Relaxed crystal structures

Sm3Mn4Sn4 (Immm), relaxed in r2SCAN:
{"group": "Immm", "cell": {"a": 4.566, "b": 7.487, "c": 14.919}, "sites": [["Sm", "2a", 0, 0, 0], ["Sm", "4j", 0.5, 0, 0.3746], ["Mn", "8l", 0, 0.3123, 0.3254], ["Sn", "4h", 0, 0.1973, 0.5], ["Sn", "4i", 0, 0, 0.218]]}

SmMn2Ge2 (I4/mmm), relaxed in r2SCAN:
{"group": "I4/mmm", "cell": {"a": 4.128, "c": 10.907}, "sites": [["Sm", "2a", 0, 0, 0], ["Mn", "4d", 0, 0.5, 0.25], ["Ge", "4e", 0, 0, 0.3831]]}
